Relaxed surfaces of Ti5AlGa3 (P63/mcm)

Miller indices refer to the conventional cell with roughly a = 7.8 Å, c = 5.4 Å. A slab's termination, or an adsorbate's site, needn't be the most stable one. Unless it was free, the lattice is the bulk crystal's, which may come from another functional.

A (10-10) slab (4 Al, 12 Ga and 20 Ti atoms, net moment 2.2 μB), relaxed in r2SCAN with the first 12 atoms held:
36
Lattice="5.4219 0 0 0 7.8127 0 0 0 26.2083" pbc="T T F"
Ga 1.355 2.47 11.628
Ga 4.066 5.343 11.628
Ti 0 0 11.861
Ti 2.711 0 11.861
Ti 4.066 2.738 12.092
Ti 1.355 5.075 12.092
Ga 4.066 1.034 14.116
Ti 1.355 1.57 14.116
Al 0 3.906 14.116
Al 2.711 3.906 14.116
Ti 4.066 6.243 14.116
Ga 1.355 6.779 14.116
Al 0 0 7.035
Al 2.711 0 7.035
Ga 1.355 2.654 7.274
Ga 4.066 5.158 7.274
Ti 4.066 2.448 7.442
Ti 1.355 5.365 7.442
Ti 1.355 1.1 9.408
Ti 4.066 6.712 9.408
Ti 0 3.906 9.57
Ti 2.711 3.906 9.57
Ga 4.066 1.443 9.848
Ga 1.355 6.369 9.848
Ti 4.066 2.717 16.175
Ti 1.355 5.096 16.175
Ti 0 0 16.462
Ti 2.711 0 16.462
Ga 1.355 2.467 16.558
Ga 4.066 5.346 16.558
Ti 0 3.906 18.473
Ti 2.711 3.906 18.473
Ga 4.066 1.497 18.6
Ga 1.355 6.316 18.6
Ti 1.355 1.126 18.778
Ti 4.066 6.687 18.778

A (11-22) slab (10 Al, 30 Ga and 50 Ti atoms, net moment 2.5 μB), relaxed in r2SCAN:
90
Lattice="9.5098 0 0 0 13.532 0 0 0 24.6572" pbc="T T F"
Al 3.553 0.204 7.395
Ga 5.942 4.496 7.404
Al 7.841 6.356 7.543
Ga 6.169 0.071 7.569
Ti 1.47 1.965 7.608
Ga 5.784 9.285 7.563
Ti 1.72 11.787 7.689
Ti 7.763 2.304 7.913
Ti 3.065 4.558 7.906
Ti 1.019 6.9 7.922
Ti 3.053 8.966 7.939
Ti 7.704 11.25 7.932
Ga 0.204 4.327 7.96
Ga 0.396 9.447 8.006
Ga 9.32 0.01 8.225
Ti 5.231 6.826 8.215
Ti 5 2.338 8.297
Ti 4.783 11.527 8.567
Ti 7.736 8.557 9.235
Ga 3.042 6.796 9.561
Ti 7.553 4.564 9.682
Ga 2.779 2.382 9.813
Al 4.697 0.265 9.997
Ti 9.432 2.206 10.005
Ga 2.672 10.819 10
Ti 9.415 11.291 10.004
Ti 2.028 13.376 9.991
Ti 7.39 13.355 10.023
Ti 4.667 8.995 10.133
Ti 4.66 4.55 10.164
Al 9.242 6.544 10.164
Ti 1.71 4.676 10.328
Ga 6.747 10.822 10.435
Ga 6.555 2.358 10.481
Ga 6.349 6.765 10.641
Ti 1.406 8.57 10.604
Ti 4.622 11.745 11.765
Ga 0.012 13.493 11.854
Ti 4.28 2.084 11.983
Ga 9.073 4.37 11.982
Ti 4.116 6.866 12.037
Ga 8.873 9.409 12.04
Al 6.182 0.263 12.329
Ti 1.428 2.279 12.329
Ti 6.182 4.486 12.329
Al 1.428 6.503 12.329
Ti 6.182 8.998 12.329
Ti 1.428 11.198 12.329
Ti 8.249 6.866 12.62
Ga 3.492 9.409 12.617
Ti 8.085 2.084 12.674
Ga 3.292 4.37 12.676
Ga 2.843 13.493 12.803
Ti 7.743 11.745 12.892
Ga 6.016 6.765 14.017
Ti 1.449 8.57 14.053
Ga 5.81 2.358 14.176
Ga 5.618 10.822 14.222
Ti 1.145 4.676 14.329
Ti 7.704 4.55 14.493
Al 3.123 6.544 14.493
Ti 7.698 8.995 14.525
Ti 4.975 13.355 14.635
Al 7.668 0.265 14.66
Ti 2.932 2.206 14.652
Ga 0.183 10.819 14.658
Ti 2.949 11.291 14.654
Ti 0.827 13.376 14.667
Ga 0.077 2.382 14.844
Ti 4.812 4.564 14.975
Ga 9.323 6.796 15.096
Ti 4.628 8.557 15.422
Ti 7.582 11.527 16.09
Ga 3.045 0.01 16.432
Ti 7.365 2.338 16.361
Ti 7.134 6.826 16.443
Ti 4.602 2.304 16.745
Ga 2.651 4.327 16.697
Ti 1.836 6.9 16.735
Ti 9.312 8.966 16.718
Ga 2.459 9.447 16.651
Ti 4.661 11.25 16.725
Ti 9.3 4.558 16.751
Ti 1.386 1.965 17.049
Ti 1.135 11.787 16.968
Ga 6.196 0.071 17.088
Al 4.523 6.356 17.114
Ga 6.581 9.285 17.094
Al 8.812 0.204 17.263
Ga 6.423 4.496 17.253

A (10-11) slab (6 Al, 18 Ga and 30 Ti atoms, net moment 9.4 μB), relaxed in r2SCAN with the first 20 atoms held:
54
Lattice="7.8127 0 0 3.9064 8.6704 0 0 0 27.1853" pbc="T T F"
Ti 8.981 7.513 11.373
Al 7.813 5.086 11.581
Ti 6.644 2.659 11.789
Ga 1.436 2.297 12.079
Ti 3.906 8.541 12.286
Ga 2.873 5.933 12.639
Ti 5.476 5.933 12.639
Ti 3.906 3.326 12.991
Ga 5.343 0.9 13.199
Ti 2.738 0.537 13.489
Al 7.813 6.781 13.697
Ti 8.981 4.354 13.904
Ga 6.376 3.992 14.194
Ti 7.813 1.566 14.402
Ga 4.94 7.629 14.754
Ti 10.15 7.629 14.754
Ti 3.906 5.021 15.107
Ga 2.47 2.595 15.314
Ti 5.075 2.233 15.604
Al 7.813 8.476 15.812
Al 7.883 1.439 7.347
Ga 5.166 7.687 7.835
Ti 10.352 7.976 7.773
Ti 3.917 5.159 8.182
Ga 2.865 2.513 8.398
Ti 5.541 2.607 8.487
Ti 7.764 8.58 8.818
Al 8.073 3.586 8.948
Ga 9.175 6.041 8.967
Ti 6.546 5.935 9.231
Ti 1.167 1.04 9.796
Ga 6.378 0.651 10.013
Ti 3.848 6.815 10.186
Ti 2.383 4.203 10.617
Ga 4.988 4.246 10.553
Ti 3.934 1.637 10.881
Ga 6.362 7.874 11.115
Ti 6.753 6.123 16.077
Ti 7.849 3.274 16.488
Ga 9.361 5.687 16.475
Ga 6.819 0.654 16.813
Ti 1.647 0.653 16.872
Ga 5.406 4.255 17.243
Ti 4.01 6.729 17.267
Ti 2.921 3.712 17.814
Ti 8.88 7.957 18.119
Ti 7.692 4.99 18.613
Ga 6.325 7.41 18.647
Ti 5.973 2.237 18.761
Al 3.331 1.276 19.029
Ga 8.665 2.404 18.968
Ga 10.117 5.975 19.242
Ti 11.543 8.438 19.238
Ti 4.842 5.323 19.525

A (0001) slab (8 Al, 24 Ga and 40 Ti atoms, net moment 1.7 μB), relaxed in r2SCAN:
72
Lattice="7.8127 0 0 0 13.532 0 0 0 25.5438" pbc="T T F"
Al 0.133 13.255 7.384
Ti 0.099 9.11 7.501
Ti 4 11.312 7.529
Ga 5.358 9.115 8.487
Ga 1.199 2.191 8.623
Ga 5.159 4.492 8.648
Ga 1.293 6.798 8.564
Ga 1.427 11.202 8.648
Ti 2.537 4.43 8.74
Ga 5.18 13.527 8.672
Ti 6.527 6.736 8.818
Ti 2.741 8.971 8.827
Ti 2.591 0.045 8.886
Ti 6.441 2.279 8.931
Ti 6.593 11.359 8.986
Al 3.888 6.649 9.569
Al 0.001 0.075 9.99
Ti 7.774 4.518 10.048
Ti 0.048 9.021 10.032
Ti 3.869 2.257 10.094
Ti 3.926 11.286 10.081
Ti 5.003 8.624 11.16
Ti 5.037 4.895 11.327
Ti 1.707 6.819 11.285
Ti 1.134 2.041 11.412
Ga 2.451 4.288 11.394
Ga 6.887 6.8 11.449
Ga 2.48 9.321 11.448
Ti 5.518 13.495 11.433
Ti 1.096 11.544 11.454
Ga 2.866 13.53 11.536
Ga 6.304 2.551 11.629
Ga 6.308 10.932 11.61
Ti 3.832 2.271 12.748
Ti 0.029 4.546 12.709
Al 3.91 6.823 12.74
Al 7.809 0.057 12.803
Ti 0.074 9.037 12.796
Ti 3.878 11.312 12.835
Ga 5.411 4.166 13.934
Ga 5.415 9.317 13.915
Ga 1.041 6.764 14.008
Ga 4.832 0.034 14.095
Ga 1.426 2.555 14.096
Ti 2.81 4.778 14.09
Ti 6.201 6.729 14.11
Ti 2.773 8.807 14.132
Ga 1.455 11.054 14.15
Ti 6.682 11.661 14.216
Ti 2.2 0.053 14.259
Ti 6.716 1.858 14.384
Ti 0.037 9.023 15.45
Ti 3.858 2.255 15.512
Ti 7.794 4.52 15.462
Ti 3.945 11.284 15.496
Al 3.905 6.841 15.553
Al 0.018 13.415 15.974
Ti 5.126 4.593 16.557
Ti 5.278 9.045 16.613
Ti 1.166 2.205 16.717
Ti 1.316 6.811 16.658
Ti 5.192 13.502 16.726
Ti 1.369 11.196 16.803
Ga 2.48 4.436 16.896
Ga 6.539 6.761 16.872
Ga 2.708 8.957 16.921
Ga 6.56 11.258 16.895
Ga 2.613 0.032 16.98
Ga 6.361 2.349 17.056
Ti 3.807 2.344 18.043
Ti 7.719 4.546 18.015
Al 3.774 6.489 18.16
